Relaxed point defects in TaCu5Ba4La2O14 (P4/mbm)

Each is one defect in a periodic cell, named by the atoms that it adds and removes. Nearby atoms may have rearranged, and its site needn't be the most stable one. Unless it was free, the lattice is the bulk crystal's, which may come from another functional.

One interstitial O atom (Ba16Cu20La8O57Ta4), relaxed in PBEsol with the lattice free:
105
Lattice="5.5163 -5.5163 0 -11.0477 -0.015 0 27.6192 0.0375 -23.8933" pbc="T T T"
O 19.333 -2.737 -21.936
O 24.854 -2.734 -21.935
O 16.576 0.021 -21.936
O 22.096 0.025 -21.936
Ba 22.094 -2.735 -21.516
Ba 27.617 -2.727 -21.524
Ba 19.336 0.023 -21.516
Ba 24.86 0.03 -21.522
Cu 19.333 -2.738 -19.59
Cu 24.854 -2.733 -19.589
Cu 16.575 0.021 -19.589
Cu 22.096 0.026 -19.59
O 17.946 -4.119 -19.42
O 20.71 -4.119 -19.406
O 23.47 -4.111 -19.4
O 26.231 -4.115 -19.406
O 15.194 -1.366 -19.42
O 17.957 -1.356 -19.406
O 20.718 -1.359 -19.403
O 23.478 -1.351 -19.406
La 16.571 -2.743 -17.859
La 13.811 0.016 -17.859
La 22.093 -2.734 -17.837
La 19.337 0.022 -17.837
O 15.188 -4.124 -16.264
O 17.95 -4.122 -16.276
O 20.712 -4.118 -16.264
O 9.667 -1.37 -16.274
O 12.429 -1.368 -16.264
O 15.19 -1.363 -16.293
O 17.952 -1.361 -16.264
O 12.426 -4.13 -16.233
Cu 13.812 -2.743 -16.08
Cu 19.337 -2.734 -16.078
Cu 11.045 0.006 -16.078
Cu 16.57 0.015 -16.08
Ba 13.777 -5.48 -14.154
Ba 19.315 -5.487 -14.228
Ba 11.074 -2.778 -14.154
Ba 16.584 -2.756 -14.228
O 8.302 -2.737 -13.732
O 13.919 -2.636 -13.741
O 5.416 -0.106 -13.741
O 11.033 -0.006 -13.732
Cu 11.102 -5.452 -11.954
O 12.425 -4.129 -11.954
Cu 13.749 -2.806 -11.954
Cu 8.294 -2.744 -11.954
Cu 11.04 0.002 -11.954
O 8.302 -2.737 -10.177
O 13.919 -2.636 -10.168
O 5.416 -0.106 -10.168
O 11.033 -0.006 -10.177
Ba 13.777 -5.48 -9.754
Ba 11.074 -2.778 -9.754
Ba 8.267 -5.502 -9.681
Ba 5.536 -2.771 -9.681
Cu 2.764 -2.758 -7.829
Cu 8.29 -2.749 -7.831
Cu -0.003 -0.009 -7.831
Cu 5.522 0 -7.829
O 12.426 -4.13 -7.676
O 4.14 -4.139 -7.645
O 6.902 -4.137 -7.633
O 9.664 -4.133 -7.645
O 1.381 -1.383 -7.645
O 4.143 -1.378 -7.616
O 6.904 -1.376 -7.645
O 9.667 -1.37 -7.635
La -0.003 -2.764 -6.072
La -2.758 -0.008 -6.072
La 5.523 -2.758 -6.05
La 2.763 0.001 -6.05
O -1.386 -4.149 -4.503
O 1.375 -4.141 -4.509
O 4.136 -4.145 -4.503
O 6.899 -4.134 -4.489
O -4.138 -1.386 -4.503
O -1.378 -1.389 -4.505
O 1.383 -1.381 -4.503
O 4.146 -1.381 -4.489
Cu -2.762 -2.768 -4.319
Cu 2.759 -2.763 -4.32
Cu -5.52 -0.009 -4.32
Cu 0.001 -0.004 -4.319
Ba -5.526 -2.772 -2.385
Ba -0.001 -2.765 -2.393
Ba -8.283 -0.015 -2.387
Ba -2.76 -0.007 -2.393
O -2.762 -2.767 -1.972
O 2.759 -2.764 -1.973
O -5.519 -0.009 -1.973
O 0.001 -0.005 -1.972
O -3.873 -4.425 -0.01
O 1.651 -4.417 -0.006
O -6.633 -3.88 -0.007
O -1.109 -3.873 -0.008
Ta -2.764 -2.769 -0.008
Ta 2.76 -2.761 -0.008
O -4.417 -1.665 -0.007
O 1.106 -1.657 -0.008
O -7.177 -1.121 -0.011
O -1.653 -1.113 -0.005
Ta -5.521 -0.011 -0.008
Ta 0.002 -0.003 -0.008
